Relaxed structures: P63mc ZnS(0001)B [4H polytype] on P41212 TeO2(110)

8 cells of ZnS(0001)B on 2 of TeO2(110), with [11-20] along [001]; the film is strained by +2.7% and +0.1% in the plane and −0.8% along its normal. The learned potential PET-MAD placed the film on the substrate, for up to three pairs of terminations. DFT then relaxed up to 6 Å on each side of the interface, with the rest of the substrate held and the rest of the film rigid, and the same atoms of each slab alone.

The interface (O96S64Te48Zn64), relaxed in r2SCAN+rVV10:
272
Lattice="0 7.6001 0 -13.5083 0 0 0 0 60.48" pbc="T T F"
O -8.707 0.999 6.68
O -1.953 0.999 6.68
Te -13.436 0.448 7.144
Te -6.682 0.448 7.144
Te -10.224 1.982 7.148
Te -3.47 1.982 7.148
O -11.292 0.449 7.413
O -4.538 0.449 7.413
O -13.38 1.951 8.256
O -6.626 1.951 8.256
O -7.097 6.646 8.282
O -0.343 6.646 8.282
O -9.777 2.397 8.959
O -3.023 2.397 8.959
O -10.597 5.323 9.022
O -3.843 5.323 9.022
O -8.072 4.394 9.767
O -1.318 4.394 9.767
O -12.178 3.455 10.109
O -5.424 3.455 10.109
Te -10.144 4.003 10.185
Te -3.39 4.003 10.185
Te -6.894 5.776 10.278
Te -0.14 5.776 10.278
Te -13.394 2.041 10.384
Te -6.64 2.041 10.384
Te -10.146 7.571 10.474
Te -3.392 7.571 10.474
O -12.237 0.549 10.552
O -5.483 0.549 10.552
O -8.149 7.1 10.835
O -1.395 7.1 10.835
O -9.803 1.386 11.698
O -3.049 1.386 11.698
O -10.64 6.176 11.683
O -3.886 6.176 11.683
O -7.152 5.154 12.317
O -0.398 5.154 12.317
O -13.082 2.323 12.458
O -6.328 2.323 12.458
O -8.795 3.311 13.324
O -2.041 3.311 13.324
O -11.467 4.289 13.324
O -4.713 4.289 13.324
Te -6.754 3.8 13.577
Te 0 3.8 13.577
Te -9.977 1.9 13.731
Te -3.223 1.9 13.731
Te -10.286 5.7 13.731
Te -3.531 5.7 13.731
Te -6.754 0 13.886
Te 0 0 13.886
O -8.795 0.489 14.139
O -2.041 0.489 14.139
O -11.467 7.111 14.139
O -4.713 7.111 14.139
O -13.101 1.411 15.067
O -6.347 1.411 15.067
O -7.161 6.189 15.067
O -0.407 6.189 15.067
O -9.724 2.389 15.773
O -2.97 2.389 15.773
O -10.539 5.211 15.773
O -3.784 5.211 15.773
O -12.172 3.311 16.701
O -5.418 3.311 16.701
O -8.09 4.289 16.701
O -1.336 4.289 16.701
Te -10.131 3.8 16.954
Te -3.377 3.8 16.954
Te -13.354 1.9 17.108
Te -6.6 1.9 17.108
Te -6.909 5.7 17.108
Te -0.154 5.7 17.108
Te -10.131 0 17.263
Te -3.377 0 17.263
O -12.172 0.489 17.516
O -5.418 0.489 17.516
O -8.09 7.111 17.516
O -1.336 7.111 17.516
O -9.724 1.411 18.444
O -2.97 1.411 18.444
O -10.539 6.189 18.444
O -3.784 6.189 18.444
O -13.101 2.389 19.15
O -6.347 2.389 19.15
O -7.161 5.211 19.15
O -0.407 5.211 19.15
O -8.795 3.311 20.078
O -2.041 3.311 20.078
O -11.467 4.289 20.078
O -4.713 4.289 20.078
Te -6.754 3.8 20.331
Te 0 3.8 20.331
Te -9.977 1.9 20.485
Te -3.223 1.9 20.485
Te -10.286 5.7 20.485
Te -3.531 5.7 20.485
Te -6.754 0 20.64
Te 0 0 20.64
O -8.795 0.489 20.893
O -2.041 0.489 20.893
O -11.467 7.111 20.893
O -4.713 7.111 20.893
O -0.435 6.121 21.74
O -7.16 6.134 21.77
O -13.108 1.347 21.904
O -6.335 1.358 21.881
O -2.965 2.37 22.544
O -10.554 5.171 22.527
O -3.8 5.165 22.515
O -9.72 2.366 22.551
O -12.188 3.295 23.512
O -5.446 3.288 23.551
O -8.105 4.339 23.559
O -1.331 4.352 23.624
Te -10.163 3.777 23.743
Te -3.438 3.775 23.739
Te -6.961 5.815 23.834
Te -0.167 5.821 23.795
Te -13.45 1.942 23.917
Te -6.707 1.911 23.915
Te -10.229 0.179 24.072
Te -3.396 0.217 24.053
O -8.175 7.233 24.056
O -1.375 7.247 24.057
O -12.289 0.575 24.482
O -5.511 0.575 24.492
O -9.772 1.469 25.247
O -2.955 1.521 25.218
O -3.626 6.218 25.273
O -10.521 6.213 25.354
O -7.006 2.656 25.93
O -0.173 5.634 25.914
O -7.228 5.657 25.946
O -13.436 2.71 25.984
O -4.936 4.31 26.65
O -2.299 4.179 26.899
Te -7.057 4.124 27.034
Te -0.307 4.169 27.034
Te -3.631 5.543 27.04
O -9.186 4.331 27.096
Te -9.824 6.103 27.132
O -11.42 5.57 27.994
Zn -12.351 6.663 29.253
S -11.003 0.841 29.663
S -1.043 6.18 29.681
S -7.694 2.28 29.846
S -0.989 2.383 29.849
S -7.775 6.18 29.875
S -4.292 4.31 29.951
Zn -8.937 0.47 30.693
Zn -2.016 4.271 30.715
Zn -1.566 0.432 30.812
Zn -12.48 2.017 30.831
Zn -5.719 2.756 30.794
Zn -8.419 4.198 30.777
Zn -5.772 5.771 30.835
S -12.281 6.158 32.843
S -8.935 0.431 33.023
S -2.154 0.443 33.014
S -5.505 2.336 33.035
S -8.941 4.249 33.009
S -2.112 4.269 33.036
S -12.293 2.372 33.066
S -5.533 6.176 33.06
Zn -10.172 6.164 33.746
Zn -13.359 0.362 33.773
Zn -6.739 0.464 33.769
Zn -10.058 2.321 33.761
Zn -3.247 2.379 33.763
Zn -6.705 4.242 33.794
Zn -13.371 4.361 33.758
Zn -3.274 6.129 33.767
S -13.452 0.453 36.099
S -6.698 0.453 36.099
S -10.075 2.353 36.099
S -3.321 2.353 36.099
S -13.452 4.253 36.099
S -6.698 4.253 36.099
S -10.075 6.153 36.099
S -3.321 6.153 36.099
Zn -8.928 0.453 36.846
Zn -2.174 0.453 36.846
Zn -12.305 2.353 36.846
Zn -5.551 2.353 36.846
Zn -8.928 4.253 36.846
Zn -2.174 4.253 36.846
Zn -12.305 6.153 36.846
Zn -5.551 6.153 36.846
S -8.927 0.455 39.174
S -2.173 0.455 39.174
S -12.304 2.355 39.174
S -5.55 2.355 39.174
S -8.927 4.255 39.174
S -2.173 4.255 39.174
S -12.304 6.155 39.174
S -5.55 6.155 39.174
Zn -11.159 0.455 39.923
Zn -4.405 0.455 39.923
Zn -7.782 2.355 39.923
Zn -1.028 2.355 39.923
Zn -11.159 4.255 39.923
Zn -4.405 4.255 39.923
Zn -7.782 6.155 39.923
Zn -1.028 6.155 39.923
S -11.146 0.455 42.259
S -4.391 0.455 42.259
S -7.768 2.355 42.259
S -1.014 2.355 42.259
S -11.146 4.255 42.259
S -4.391 4.255 42.259
S -7.768 6.155 42.259
S -1.014 6.155 42.259
Zn -8.916 0.455 43.006
Zn -2.162 0.455 43.006
Zn -12.293 2.355 43.006
Zn -5.539 2.355 43.006
Zn -8.916 4.255 43.006
Zn -2.162 4.255 43.006
Zn -12.293 6.155 43.006
Zn -5.539 6.155 43.006
S -8.917 0.453 45.333
S -2.163 0.453 45.333
S -12.294 2.353 45.333
S -5.54 2.353 45.333
S -8.917 4.253 45.333
S -2.163 4.253 45.333
S -12.294 6.153 45.333
S -5.54 6.153 45.333
Zn -13.44 0.453 46.085
Zn -6.686 0.453 46.085
Zn -10.063 2.353 46.085
Zn -3.309 2.353 46.085
Zn -13.44 4.253 46.085
Zn -6.686 4.253 46.085
Zn -10.063 6.153 46.085
Zn -3.309 6.153 46.085
S -6.673 0.389 48.43
S -13.427 0.513 48.428
S -10.151 2.353 48.429
S -3.328 2.354 48.379
S -13.427 4.189 48.43
S -6.673 4.313 48.428
S -10.082 6.154 48.379
S -3.397 6.154 48.429
Zn -2.175 0.441 49.047
Zn -8.93 0.468 49.05
Zn -5.574 2.352 49.04
Zn -8.93 4.241 49.047
Zn -2.176 4.268 49.05
Zn -12.328 6.152 49.04
Zn -12.316 2.35 49.52
Zn -5.561 6.15 49.52
S -2.16 0.427 51.361
S -8.919 0.48 51.363
S -5.558 2.348 51.352
S -8.915 4.228 51.361
S -2.165 4.28 51.363
S -12.312 6.148 51.352
Zn -7.757 2.351 51.553
Zn -1.003 6.151 51.553
S -12.295 2.349 51.941
S -5.541 6.149 51.941
Zn -11.04 0.239 52.411
Zn -4.272 0.681 52.416
Zn -1.37 2.353 52.422
Zn -4.286 4.04 52.411
Zn -11.026 4.481 52.416
Zn -8.124 6.154 52.422
S -3.315 2.358 53.838
S -10.069 6.158 53.838
